Relaxed structures from a DFT study of these cases:
- a 2-atom Au cluster on bare GaAs(110)
- a single Au adatom on bare GaAs(110)
- a 3-atom Au cluster on bare GaAs(110)
- a 4-atom Au cluster on bare GaAs(110)
- a 5-atom Au cluster on bare GaAs(110)
- a 6-atom Au cluster on bare GaAs(110)

They can include metastable forms and reference structures, such as a clean host or a free molecule. Learned potentials proposed many of the starting structures, and made any amorphous part.

A slab (As30AuGa30, net moment 1 μB), relaxed in r2SCAN+rVV10 with the first 24 atoms held:
61
Lattice="11.9803 0 0 0 11.2952 0 0 0 27" pbc="T T F"
As 1.997 1.584 2
As 5.99 1.584 2
As 9.984 1.584 2
As 1.997 7.231 2
As 5.99 7.231 2
As 9.984 7.231 2
Ga 0 0.396 2.671
Ga 3.993 0.396 2.671
Ga 7.987 0.396 2.671
Ga 0 6.044 2.671
Ga 3.993 6.044 2.671
Ga 7.987 6.044 2.671
Ga 1.997 2.787 4.159
Ga 5.99 2.787 4.159
Ga 9.984 2.787 4.159
As 0 4.21 4.238
As 3.993 4.21 4.238
As 7.987 4.21 4.238
Ga 1.997 8.434 4.159
Ga 5.99 8.434 4.159
Ga 9.984 8.434 4.159
As 0 9.858 4.238
As 3.993 9.858 4.238
As 7.987 9.858 4.238
Ga 0.003 0.005 6.236
Ga 4.014 0.031 6.207
Ga 7.998 0.004 6.235
As 2.002 1.443 6.236
As 6.01 1.447 6.237
As 9.993 1.449 6.244
Ga 4.005 5.631 6.235
Ga 7.984 5.624 6.248
Ga 11.968 5.636 6.234
As 1.994 7.046 6.199
As 5.997 7.067 6.229
As 9.977 7.073 6.237
As 4.001 4.181 8.235
Ga 2.033 8.472 8.189
As 0.011 9.867 8.229
As 4.009 9.902 8.165
As 7.983 9.869 8.23
Ga 2.002 2.749 8.344
Ga 9.982 2.791 8.339
As 0.014 4.224 8.252
As 7.968 4.199 8.26
Ga 5.975 8.459 8.268
Ga 9.985 8.46 8.287
Ga 5.978 2.719 8.369
Ga 7.94 0.391 9.833
Ga 11.97 0.395 9.832
Ga 4.107 6.016 9.782
Ga 7.982 6.061 9.795
Ga 11.88 6.069 9.818
Ga 3.917 0.126 10.101
As 2.049 7.173 10.335
As 5.917 1.5 10.514
As 1.97 1.588 10.502
As 9.956 1.564 10.479
As 6.007 7.293 10.469
As 9.946 7.3 10.49
Au 2.825 9.404 11.175

A slab (As30AuGa30, net moment 1 μB), relaxed in r2SCAN+rVV10 with the first 24 atoms held:
61
Lattice="11.9803 0 0 0 11.2952 0 0 0 27" pbc="T T F"
As 1.997 1.584 2
As 5.99 1.584 2
As 9.984 1.584 2
As 1.997 7.231 2
As 5.99 7.231 2
As 9.984 7.231 2
Ga 0 0.396 2.671
Ga 3.993 0.396 2.671
Ga 7.987 0.396 2.671
Ga 0 6.044 2.671
Ga 3.993 6.044 2.671
Ga 7.987 6.044 2.671
Ga 1.997 2.787 4.159
Ga 5.99 2.787 4.159
Ga 9.984 2.787 4.159
As 0 4.21 4.238
As 3.993 4.21 4.238
As 7.987 4.21 4.238
Ga 1.997 8.434 4.159
Ga 5.99 8.434 4.159
Ga 9.984 8.434 4.159
As 0 9.858 4.238
As 3.993 9.858 4.238
As 7.987 9.858 4.238
Ga 3.993 0.002 6.237
Ga 7.982 0.004 6.235
Ga 11.968 0.028 6.209
As 1.998 1.443 6.237
As 5.985 1.446 6.242
As 9.972 1.447 6.237
Ga 4.007 5.64 6.233
Ga 7.994 5.627 6.245
Ga 11.975 5.631 6.235
As 2.002 7.051 6.203
As 6.001 7.077 6.237
As 9.982 7.069 6.228
As 3.983 4.226 8.248
As 11.979 4.182 8.234
Ga 1.959 8.47 8.205
As 3.982 9.866 8.233
As 7.993 9.869 8.23
As 11.963 9.904 8.175
Ga 1.997 2.75 8.343
Ga 5.994 2.794 8.33
As 8.008 4.198 8.253
Ga 5.99 8.462 8.287
Ga 10.001 8.459 8.269
Ga 9.999 2.725 8.363
Ga 4 0.397 9.831
Ga 8.028 0.397 9.825
Ga 11.873 6.017 9.781
Ga 4.092 6.066 9.814
Ga 7.992 6.059 9.788
Ga 0.063 0.143 10.11
As 1.952 7.161 10.35
As 10.046 1.516 10.512
As 2.026 1.596 10.51
As 6.014 1.574 10.473
As 6.028 7.298 10.485
As 9.968 7.29 10.467
Au 1.199 9.424 11.129

A slab (As30AuGa30, net moment 1 μB), relaxed in PBEsol with the first 24 atoms held:
61
Lattice="11.9803 0 0 0 11.2952 0 0 0 27" pbc="T T F"
As 1.997 1.584 2
As 5.99 1.584 2
As 9.984 1.584 2
As 1.997 7.231 2
As 5.99 7.231 2
As 9.984 7.231 2
Ga 0 0.396 2.671
Ga 3.993 0.396 2.671
Ga 7.987 0.396 2.671
Ga 0 6.044 2.671
Ga 3.993 6.044 2.671
Ga 7.987 6.044 2.671
Ga 1.997 2.787 4.159
Ga 5.99 2.787 4.159
Ga 9.984 2.787 4.159
As 0 4.21 4.238
As 3.993 4.21 4.238
As 7.987 4.21 4.238
Ga 1.997 8.434 4.159
Ga 5.99 8.434 4.159
Ga 9.984 8.434 4.159
As 0 9.858 4.238
As 3.993 9.858 4.238
As 7.987 9.858 4.238
Ga 0.001 0.002 6.241
Ga 4.006 0.032 6.209
Ga 7.991 0.008 6.238
As 1.995 1.447 6.242
As 9.99 1.448 6.245
As 6.001 1.453 6.244
Ga 3.995 5.635 6.239
Ga 7.983 5.63 6.247
Ga 11.97 5.647 6.234
As 1.993 7.062 6.216
As 5.992 7.071 6.232
As 9.974 7.083 6.239
As 0.012 4.221 8.246
As 3.99 4.184 8.241
As 0.018 9.86 8.237
As 4.018 9.911 8.186
As 7.983 9.873 8.236
Ga 9.984 2.784 8.342
As 7.97 4.197 8.255
Ga 2.045 8.462 8.25
Ga 5.977 8.454 8.278
Ga 9.984 8.459 8.296
Ga 1.996 2.741 8.358
Ga 5.978 2.73 8.373
Ga 0.004 0.392 9.836
Ga 7.956 0.41 9.825
Ga 4.088 6.04 9.777
Ga 7.975 6.072 9.78
Ga 11.875 6.078 9.799
Ga 3.956 0.173 10.106
As 2.026 7.161 10.413
As 5.943 1.542 10.534
As 1.975 1.6 10.536
As 9.972 1.579 10.495
As 6.001 7.304 10.481
As 9.938 7.307 10.498
Au 2.74 9.483 11.035

A slab (As30AuGa30, net moment 1 μB), relaxed in rev-vdW-DF2 with the first 24 atoms held:
61
Lattice="11.9803 0 0 0 11.2952 0 0 0 27" pbc="T T F"
As 1.997 1.584 2
As 5.99 1.584 2
As 9.984 1.584 2
As 1.997 7.231 2
As 5.99 7.231 2
As 9.984 7.231 2
Ga 0 0.396 2.671
Ga 3.993 0.396 2.671
Ga 7.987 0.396 2.671
Ga 0 6.044 2.671
Ga 3.993 6.044 2.671
Ga 7.987 6.044 2.671
Ga 1.997 2.787 4.159
Ga 5.99 2.787 4.159
Ga 9.984 2.787 4.159
As 0 4.21 4.238
As 3.993 4.21 4.238
As 7.987 4.21 4.238
Ga 1.997 8.434 4.159
Ga 5.99 8.434 4.159
Ga 9.984 8.434 4.159
As 0 9.858 4.238
As 3.993 9.858 4.238
As 7.987 9.858 4.238
As 1.99 7.063 6.249
Ga 4.009 0.013 6.255
As 1.996 1.45 6.279
As 6.003 1.456 6.282
As 9.988 1.455 6.287
Ga 3.999 5.626 6.275
Ga 7.979 5.619 6.287
Ga 11.964 5.633 6.273
As 5.991 7.083 6.276
As 9.971 7.09 6.284
Ga -0.001 11.286 6.281
Ga 7.992 11.288 6.277
As 0.011 4.227 8.322
As 3.997 4.184 8.305
As 7.965 4.204 8.332
Ga 2.036 8.452 8.303
As 0.013 9.875 8.318
As 4.004 9.923 8.271
As 7.977 9.879 8.314
Ga 1.999 2.726 8.438
Ga 9.979 2.771 8.429
Ga 5.966 8.445 8.367
Ga 9.983 8.446 8.387
Ga 5.978 2.701 8.462
Ga 4.115 6 9.92
Ga 7.981 6.052 9.93
Ga 7.942 0.391 9.975
Ga 11.973 0.394 9.977
Ga 11.864 6.047 9.959
Ga 3.928 0.134 10.256
As 2.045 7.17 10.495
As 9.957 1.604 10.638
As 6.006 7.319 10.625
As 9.94 7.33 10.647
As 5.92 1.546 10.676
As 1.97 1.631 10.667
Au 2.791 9.434 11.349

A slab (As30Au2Ga30), relaxed in r2SCAN+rVV10 with the first 24 atoms held:
62
Lattice="11.9803 0 0 0 11.2952 0 0 0 27" pbc="T T F"
As 1.997 1.584 2
As 5.99 1.584 2
As 9.984 1.584 2
As 1.997 7.231 2
As 5.99 7.231 2
As 9.984 7.231 2
Ga 0 0.396 2.671
Ga 3.993 0.396 2.671
Ga 7.987 0.396 2.671
Ga 0 6.044 2.671
Ga 3.993 6.044 2.671
Ga 7.987 6.044 2.671
Ga 1.997 2.787 4.159
Ga 5.99 2.787 4.159
Ga 9.984 2.787 4.159
As 0 4.21 4.238
As 3.993 4.21 4.238
As 7.987 4.21 4.238
Ga 1.997 8.434 4.159
Ga 5.99 8.434 4.159
Ga 9.984 8.434 4.159
As 0 9.858 4.238
As 3.993 9.858 4.238
As 7.987 9.858 4.238
Ga 4.024 0.036 6.193
Ga 7.999 0.021 6.239
Ga 11.962 0.043 6.187
As 2.006 1.433 6.234
As 6.004 1.468 6.25
Ga 7.969 5.62 6.244
As 1.984 7.041 6.204
As 9.976 7.038 6.231
As 5.98 7.055 6.228
As 9.983 1.483 6.25
Ga 0.001 5.595 6.269
Ga 3.982 5.607 6.263
Ga 1.963 8.537 8.141
As 4.015 9.871 8.124
As 11.943 9.961 8.142
Ga 6.009 8.463 8.247
Ga 10.014 8.475 8.231
As 7.999 9.883 8.233
As 0.061 4.189 8.331
As 3.949 4.2 8.314
As 7.972 4.202 8.259
Ga 2.007 2.619 8.405
Ga 5.955 2.765 8.38
Ga 9.991 2.785 8.383
Ga 7.943 6.044 9.814
Ga 0.05 6.117 9.832
Ga 4.085 6.131 9.792
Ga 7.93 0.399 9.851
Ga 3.936 0.15 9.966
Ga 11.75 0.079 10.188
As 9.993 7.243 10.431
As 2.071 7.41 10.379
As 5.888 1.501 10.514
As 9.895 1.613 10.525
As 6.032 7.346 10.476
As 1.906 1.412 10.638
Au 1.871 10.005 10.952
Au 11.233 9.275 11.402

A slab (As30Au2Ga30), relaxed in r2SCAN+rVV10 with the first 24 atoms held:
62
Lattice="11.9803 0 0 0 11.2952 0 0 0 27" pbc="T T F"
As 1.997 1.584 2
As 5.99 1.584 2
As 9.984 1.584 2
As 1.997 7.231 2
As 5.99 7.231 2
As 9.984 7.231 2
Ga 0 0.396 2.671
Ga 3.993 0.396 2.671
Ga 7.987 0.396 2.671
Ga 0 6.044 2.671
Ga 3.993 6.044 2.671
Ga 7.987 6.044 2.671
Ga 1.997 2.787 4.159
Ga 5.99 2.787 4.159
Ga 9.984 2.787 4.159
As 0 4.21 4.238
As 3.993 4.21 4.238
As 7.987 4.21 4.238
Ga 1.997 8.434 4.159
Ga 5.99 8.434 4.159
Ga 9.984 8.434 4.159
As 0 9.858 4.238
As 3.993 9.858 4.238
As 7.987 9.858 4.238
Ga 0.001 0.007 6.234
Ga 3.992 0.023 6.211
Ga 7.984 0.008 6.234
As 9.982 1.438 6.235
As 1.993 1.451 6.241
As 5.991 1.451 6.241
Ga 3.991 5.623 6.244
Ga 7.99 5.63 6.24
Ga 11.975 5.63 6.24
As 1.992 7.054 6.214
As 5.991 7.053 6.213
As 9.982 7.072 6.237
As 0.016 4.188 8.242
As 7.972 4.184 8.238
Ga 2.036 8.489 8.208
Ga 5.952 8.488 8.207
As 0.01 9.875 8.232
As 3.995 9.948 8.188
As 7.977 9.875 8.232
Ga 9.986 2.766 8.328
As 3.992 4.196 8.264
Ga 9.984 8.474 8.272
Ga 2.014 2.715 8.381
Ga 5.971 2.716 8.381
Ga 3.994 6.033 9.826
Ga 8.104 6.021 9.782
Ga 11.866 6.023 9.786
Ga 0.028 0.382 9.861
Ga 7.963 0.384 9.859
Ga 3.998 0.042 10.274
As 1.941 7.191 10.376
As 6.049 7.188 10.374
As 2.024 1.54 10.535
As 5.969 1.543 10.536
As 9.986 1.562 10.481
As 9.984 7.318 10.49
Au 2.67 9.382 11.314
Au 5.306 9.369 11.318

A slab (As30Au2Ga30), relaxed in PBEsol with the first 24 atoms held:
62
Lattice="11.9803 0 0 0 11.2952 0 0 0 27" pbc="T T F"
As 1.997 1.584 2
As 5.99 1.584 2
As 9.984 1.584 2
As 1.997 7.231 2
As 5.99 7.231 2
As 9.984 7.231 2
Ga 0 0.396 2.671
Ga 3.993 0.396 2.671
Ga 7.987 0.396 2.671
Ga 0 6.044 2.671
Ga 3.993 6.044 2.671
Ga 7.987 6.044 2.671
Ga 1.997 2.787 4.159
Ga 5.99 2.787 4.159
Ga 9.984 2.787 4.159
As 0 4.21 4.238
As 3.993 4.21 4.238
As 7.987 4.21 4.238
Ga 1.997 8.434 4.159
Ga 5.99 8.434 4.159
Ga 9.984 8.434 4.159
As 0 9.858 4.238
As 3.993 9.858 4.238
As 7.987 9.858 4.238
Ga 4.029 0.044 6.191
Ga 8.001 0.027 6.239
Ga 11.963 0.051 6.184
As 2.01 1.44 6.239
Ga 7.97 5.621 6.248
As 1.985 7.045 6.209
As 9.977 7.039 6.234
As 5.981 7.057 6.23
As 6.007 1.478 6.257
As 9.984 1.493 6.259
Ga 0.004 5.594 6.275
Ga 3.982 5.608 6.269
As 4.018 9.875 8.123
As 11.94 9.966 8.145
Ga 1.963 8.539 8.153
Ga 10.014 8.469 8.242
As 8 9.887 8.234
As 0.072 4.188 8.341
As 3.944 4.208 8.329
As 7.973 4.201 8.267
Ga 6.011 8.461 8.252
Ga 2.013 2.603 8.428
Ga 5.952 2.766 8.397
Ga 9.995 2.785 8.401
Ga 7.92 0.409 9.847
Ga 0.05 6.14 9.825
Ga 7.933 6.061 9.811
Ga 4.088 6.164 9.787
Ga 3.944 0.146 9.973
Ga 11.739 0.093 10.176
As 2.067 7.441 10.407
As 5.881 1.512 10.539
As 9.989 7.26 10.453
As 6.034 7.379 10.496
As 9.885 1.62 10.553
As 1.9 1.401 10.668
Au 1.88 10.021 10.906
Au 11.273 9.246 11.358

A slab (As30Au2Ga30), relaxed in rev-vdW-DF2 with the first 24 atoms held:
62
Lattice="11.9803 0 0 0 11.2952 0 0 0 27" pbc="T T F"
As 1.997 1.584 2
As 5.99 1.584 2
As 9.984 1.584 2
As 1.997 7.231 2
As 5.99 7.231 2
As 9.984 7.231 2
Ga 0 0.396 2.671
Ga 3.993 0.396 2.671
Ga 7.987 0.396 2.671
Ga 0 6.044 2.671
Ga 3.993 6.044 2.671
Ga 7.987 6.044 2.671
Ga 1.997 2.787 4.159
Ga 5.99 2.787 4.159
Ga 9.984 2.787 4.159
As 0 4.21 4.238
As 3.993 4.21 4.238
As 7.987 4.21 4.238
Ga 1.997 8.434 4.159
Ga 5.99 8.434 4.159
Ga 9.984 8.434 4.159
As 0 9.858 4.238
As 3.993 9.858 4.238
As 7.987 9.858 4.238
Ga 4.024 0.025 6.234
Ga 11.96 0.023 6.239
As 1.987 7.055 6.249
Ga 8 0.012 6.281
As 2.004 1.441 6.278
As 6.004 1.477 6.293
As 9.985 1.492 6.294
Ga 0.004 5.589 6.309
Ga 3.985 5.6 6.305
Ga 7.971 5.617 6.282
As 5.982 7.07 6.273
As 9.979 7.053 6.279
Ga 1.964 8.519 8.244
As 4.015 9.886 8.211
As 7.968 4.204 8.325
Ga 6.008 8.45 8.344
Ga 10.017 8.453 8.339
As 8.003 9.894 8.316
As 11.946 9.971 8.25
As 0.068 4.192 8.402
As 3.946 4.205 8.39
Ga 2.01 2.592 8.502
Ga 5.955 2.745 8.474
Ga 9.992 2.775 8.473
Ga 4.096 6.125 9.932
Ga 7.934 0.399 9.993
Ga 7.925 6.024 9.95
Ga 0.034 6.103 9.974
Ga 3.956 0.141 10.11
Ga 11.749 0.101 10.318
As 2.067 7.416 10.528
As 9.975 7.256 10.596
As 6.033 7.386 10.634
As 5.891 1.537 10.676
As 9.896 1.662 10.678
As 1.912 1.442 10.797
Au 1.897 10.015 11.104
Au 11.232 9.29 11.576

A slab (As30Au3Ga30, net moment 1 μB), relaxed in r2SCAN+rVV10 with the first 24 atoms held:
63
Lattice="11.9803 0 0 0 11.2952 0 0 0 27" pbc="T T F"
As 1.997 1.584 2
As 5.99 1.584 2
As 9.984 1.584 2
As 1.997 7.231 2
As 5.99 7.231 2
As 9.984 7.231 2
Ga 0 0.396 2.671
Ga 3.993 0.396 2.671
Ga 7.987 0.396 2.671
Ga 0 6.044 2.671
Ga 3.993 6.044 2.671
Ga 7.987 6.044 2.671
Ga 1.997 2.787 4.159
Ga 5.99 2.787 4.159
Ga 9.984 2.787 4.159
As 0 4.21 4.238
As 3.993 4.21 4.238
As 7.987 4.21 4.238
Ga 1.997 8.434 4.159
Ga 5.99 8.434 4.159
Ga 9.984 8.434 4.159
As 0 9.858 4.238
As 3.993 9.858 4.238
As 7.987 9.858 4.238
As 2.004 1.404 6.23
As 5.994 1.401 6.225
As 9.991 1.396 6.215
Ga 0.016 5.683 6.197
Ga 3.996 5.657 6.242
Ga 7.977 5.685 6.197
As 2.011 7.112 6.249
As 5.981 7.111 6.248
As 9.988 7.089 6.227
Ga 0.005 11.258 6.254
Ga 3.999 11.268 6.252
Ga 7.996 11.26 6.251
Ga 1.967 2.857 8.214
Ga 6.024 2.857 8.203
Ga 9.991 2.876 8.173
As 3.997 4.235 8.249
As 0.001 4.302 8.162
As 7.996 4.293 8.154
As 8.012 9.804 8.263
As 11.958 9.809 8.272
As 3.991 9.862 8.29
Ga 9.984 8.282 8.397
Ga 1.989 8.377 8.401
Ga 5.997 8.39 8.396
Ga 0.006 0.386 9.794
Ga 7.977 0.383 9.785
Ga 3.984 0.408 9.87
Ga 3.998 6.043 9.884
Ga 0.017 5.733 10.185
Ga 7.965 5.722 10.177
As 1.954 1.639 10.435
As 6.022 1.636 10.415
As 9.98 1.645 10.375
As 1.98 7.176 10.54
As 6.015 7.183 10.533
As 9.981 7.128 10.593
Au 9.981 4.224 11.295
Au 0.59 3.58 11.369
Au 7.401 3.557 11.367

A slab (As30Au3Ga30, net moment 1 μB), relaxed in r2SCAN+rVV10 with the first 24 atoms held:
63
Lattice="11.9803 0 0 0 11.2952 0 0 0 27" pbc="T T F"
As 1.997 1.584 2
As 5.99 1.584 2
As 9.984 1.584 2
As 1.997 7.231 2
As 5.99 7.231 2
As 9.984 7.231 2
Ga 0 0.396 2.671
Ga 3.993 0.396 2.671
Ga 7.987 0.396 2.671
Ga 0 6.044 2.671
Ga 3.993 6.044 2.671
Ga 7.987 6.044 2.671
Ga 1.997 2.787 4.159
Ga 5.99 2.787 4.159
Ga 9.984 2.787 4.159
As 0 4.21 4.238
As 3.993 4.21 4.238
As 7.987 4.21 4.238
Ga 1.997 8.434 4.159
Ga 5.99 8.434 4.159
Ga 9.984 8.434 4.159
As 0 9.858 4.238
As 3.993 9.858 4.238
As 7.987 9.858 4.238
Ga 4.011 0.016 6.215
Ga 7.984 0.018 6.23
Ga 11.971 0.028 6.213
As 2.003 1.444 6.233
As 9.98 1.459 6.243
Ga 7.989 5.615 6.246
As 1.983 7.03 6.192
As 6.001 7.045 6.218
As 9.973 7.061 6.227
As 5.991 1.468 6.254
Ga 3.998 5.617 6.261
Ga 11.958 5.615 6.251
As 4.012 9.747 8.114
Ga 1.959 8.376 8.221
As 11.955 9.829 8.158
As 7.989 9.866 8.207
Ga 1.993 2.842 8.28
Ga 5.947 2.836 8.338
Ga 10.005 2.826 8.317
As 7.983 4.226 8.283
As 0.003 4.28 8.296
As 3.976 4.299 8.319
Ga 6.035 8.381 8.283
Ga 9.966 8.402 8.298
Ga 4.133 0.208 9.699
Ga 11.791 0.268 9.798
Ga 7.965 0.394 9.786
Ga 8.025 6.082 9.848
Ga 11.951 5.963 10.102
Ga 4.031 6.055 10.072
As 2.008 1.232 10.209
As 5.95 1.557 10.483
As 9.944 1.602 10.496
As 6.08 7.322 10.506
As 9.991 7.305 10.498
As 2.083 7.534 10.497
Au 1.73 5.254 11.636
Au 2.833 2.861 11.745
Au 4.423 4.888 12.254

A slab (As30Au3Ga30, net moment 1 μB), relaxed in r2SCAN+rVV10 with the first 24 atoms held:
63
Lattice="11.9803 0 0 0 11.2952 0 0 0 27" pbc="T T F"
As 1.997 1.584 2
As 5.99 1.584 2
As 9.984 1.584 2
As 1.997 7.231 2
As 5.99 7.231 2
As 9.984 7.231 2
Ga 0 0.396 2.671
Ga 3.993 0.396 2.671
Ga 7.987 0.396 2.671
Ga 0 6.044 2.671
Ga 3.993 6.044 2.671
Ga 7.987 6.044 2.671
Ga 1.997 2.787 4.159
Ga 5.99 2.787 4.159
Ga 9.984 2.787 4.159
As 0 4.21 4.238
As 3.993 4.21 4.238
As 7.987 4.21 4.238
Ga 1.997 8.434 4.159
Ga 5.99 8.434 4.159
Ga 9.984 8.434 4.159
As 0 9.858 4.238
As 3.993 9.858 4.238
As 7.987 9.858 4.238
Ga 0.018 0.014 6.229
Ga 7.983 0.004 6.241
As 2.01 1.439 6.236
As 5.994 1.446 6.246
As 9.986 1.443 6.246
Ga 0.017 5.648 6.222
Ga 7.956 5.651 6.224
As 9.972 7.044 6.2
As 2.01 7.067 6.223
As 5.962 7.072 6.231
Ga 3.998 11.292 6.24
Ga 3.983 5.609 6.251
Ga 10 2.915 8.239
As 0.066 4.216 8.226
Ga 10.015 8.455 8.201
As 7.979 9.836 8.219
As 0.013 9.858 8.164
As 3.982 9.864 8.237
Ga 5.985 2.788 8.338
As 3.969 4.186 8.268
As 7.97 4.275 8.26
Ga 1.988 8.436 8.274
Ga 5.974 8.438 8.287
Ga 1.99 2.676 8.384
Ga 3.909 0.381 9.847
Ga 7.875 0.36 9.798
Ga 0.143 6.031 9.793
Ga 4.015 6.05 9.806
Ga 7.938 6.104 9.859
Ga 11.903 11.264 10.141
As 9.925 1.525 10.249
As 10.089 7.211 10.356
As 1.875 1.459 10.522
As 5.923 1.569 10.489
As 2.047 7.292 10.486
As 5.967 7.306 10.5
Au 10.853 9.231 11.572
Au 10.553 0.517 12.39
Au 11.016 10.039 14.173

A slab (As30Au3Ga30, net moment 1 μB), relaxed in r2SCAN+rVV10 with the first 24 atoms held:
63
Lattice="11.9803 0 0 0 11.2952 0 0 0 27" pbc="T T F"
As 1.997 1.584 2
As 5.99 1.584 2
As 9.984 1.584 2
As 1.997 7.231 2
As 5.99 7.231 2
As 9.984 7.231 2
Ga 0 0.396 2.671
Ga 3.993 0.396 2.671
Ga 7.987 0.396 2.671
Ga 0 6.044 2.671
Ga 3.993 6.044 2.671
Ga 7.987 6.044 2.671
Ga 1.997 2.787 4.159
Ga 5.99 2.787 4.159
Ga 9.984 2.787 4.159
As 0 4.21 4.238
As 3.993 4.21 4.238
As 7.987 4.21 4.238
Ga 1.997 8.434 4.159
Ga 5.99 8.434 4.159
Ga 9.984 8.434 4.159
As 0 9.858 4.238
As 3.993 9.858 4.238
As 7.987 9.858 4.238
Ga 7.982 -0.001 6.231
As 1.994 1.421 6.229
As 5.987 1.431 6.236
As 9.986 1.427 6.227
Ga 4 5.638 6.229
Ga 0.011 5.651 6.23
Ga 7.98 5.659 6.222
As 2.01 7.073 6.225
As 5.983 7.08 6.219
As 9.986 7.079 6.233
Ga 3.993 11.284 6.24
Ga 0.002 11.281 6.253
Ga 9.979 2.889 8.212
As 0.025 4.231 8.236
As 3.995 4.216 8.23
As 7.961 4.245 8.223
As 0.02 9.834 8.227
As 7.978 9.821 8.2
As 3.991 9.854 8.236
Ga 2.002 2.776 8.288
Ga 5.987 2.786 8.308
Ga 2.002 8.409 8.304
Ga 5.976 8.415 8.295
Ga 10.002 8.421 8.315
Ga 7.854 0.325 9.778
Ga 3.993 0.397 9.803
Ga 3.994 6.048 9.803
Ga 0.007 6.054 9.823
Ga 7.987 6.064 9.81
Ga 0.084 0.135 10.029
As 9.964 1.415 10.156
As 2.038 1.609 10.484
As 5.97 1.599 10.489
As 2.006 7.242 10.482
As 5.986 7.245 10.471
As 9.986 7.241 10.485
Au 0.64 0.328 12.433
Au 10.381 1.958 12.437
Au 11.651 1.468 14.638

A slab (As30Au3Ga30, net moment 1 μB), relaxed in PBEsol with the first 24 atoms held:
63
Lattice="11.9803 0 0 0 11.2952 0 0 0 27" pbc="T T F"
As 1.997 1.584 2
As 5.99 1.584 2
As 9.984 1.584 2
As 1.997 7.231 2
As 5.99 7.231 2
As 9.984 7.231 2
Ga 0 0.396 2.671
Ga 3.993 0.396 2.671
Ga 7.987 0.396 2.671
Ga 0 6.044 2.671
Ga 3.993 6.044 2.671
Ga 7.987 6.044 2.671
Ga 1.997 2.787 4.159
Ga 5.99 2.787 4.159
Ga 9.984 2.787 4.159
As 0 4.21 4.238
As 3.993 4.21 4.238
As 7.987 4.21 4.238
Ga 1.997 8.434 4.159
Ga 5.99 8.434 4.159
Ga 9.984 8.434 4.159
As 0 9.858 4.238
As 3.993 9.858 4.238
As 7.987 9.858 4.238
As 1.998 1.408 6.232
As 5.989 1.407 6.231
As 9.984 1.407 6.226
Ga 0.017 5.689 6.195
Ga 3.993 5.661 6.245
Ga 7.971 5.689 6.195
As 9.984 7.091 6.229
As 2.011 7.122 6.256
As 5.976 7.121 6.256
Ga 3.993 11.273 6.254
Ga 7.992 11.263 6.256
Ga 11.977 11.263 6.256
Ga 1.964 2.853 8.225
Ga 6.023 2.853 8.224
Ga 9.984 2.881 8.202
As 0 4.305 8.164
As 7.987 4.304 8.163
As 3.994 4.237 8.253
As 8.019 9.805 8.273
As 11.949 9.806 8.274
As 3.993 9.871 8.297
Ga 9.984 8.268 8.407
Ga 1.99 8.39 8.414
Ga 5.996 8.391 8.413
Ga 8 0.411 9.777
Ga 11.967 0.412 9.779
Ga 3.992 0.438 9.874
Ga 3.994 6.055 9.877
Ga 0.04 5.749 10.171
Ga 7.946 5.747 10.17
As 1.944 1.654 10.446
As 6.042 1.651 10.444
As 9.983 1.7 10.426
As 9.983 7.128 10.626
As 1.983 7.198 10.565
As 6.005 7.2 10.564
Au 0.552 3.553 11.334
Au 7.431 3.551 11.332
Au 9.982 4.318 11.25

A slab (As30Au3Ga30, net moment 1 μB), relaxed in rev-vdW-DF2 with the first 24 atoms held:
63
Lattice="11.9803 0 0 0 11.2952 0 0 0 27" pbc="T T F"
As 1.997 1.584 2
As 5.99 1.584 2
As 9.984 1.584 2
As 1.997 7.231 2
As 5.99 7.231 2
As 9.984 7.231 2
Ga 0 0.396 2.671
Ga 3.993 0.396 2.671
Ga 7.987 0.396 2.671
Ga 0 6.044 2.671
Ga 3.993 6.044 2.671
Ga 7.987 6.044 2.671
Ga 1.997 2.787 4.159
Ga 5.99 2.787 4.159
Ga 9.984 2.787 4.159
As 0 4.21 4.238
As 3.993 4.21 4.238
As 7.987 4.21 4.238
Ga 1.997 8.434 4.159
Ga 5.99 8.434 4.159
Ga 9.984 8.434 4.159
As 0 9.858 4.238
As 3.993 9.858 4.238
As 7.987 9.858 4.238
Ga 0.012 5.663 6.248
Ga 7.975 5.665 6.247
As 1.998 1.422 6.275
As 5.99 1.421 6.274
As 9.985 1.418 6.266
Ga 3.993 5.644 6.285
As 2.007 7.117 6.29
As 5.979 7.117 6.29
As 9.984 7.095 6.269
Ga 3.994 11.267 6.288
Ga 7.991 11.259 6.29
Ga 11.979 11.258 6.291
Ga 1.963 2.839 8.319
Ga 6.023 2.839 8.315
Ga 9.985 2.856 8.291
As 3.994 4.246 8.334
As 7.993 4.308 8.265
As 11.974 4.31 8.267
As 8.012 9.809 8.33
As 11.955 9.81 8.333
As 3.992 9.86 8.347
Ga 9.984 8.266 8.483
Ga 1.99 8.366 8.484
Ga 5.996 8.369 8.482
Ga 0.008 0.369 9.928
Ga 7.978 0.368 9.925
Ga 3.99 0.379 10.003
Ga 3.995 6.044 10.025
Ga 0.027 5.756 10.314
Ga 7.958 5.752 10.311
As 9.982 1.656 10.547
As 1.963 1.65 10.585
As 6.022 1.648 10.579
As 1.981 7.229 10.692
As 6.009 7.231 10.69
As 9.983 7.177 10.746
Au 0.606 3.595 11.547
Au 7.376 3.588 11.546
Au 9.981 4.266 11.453
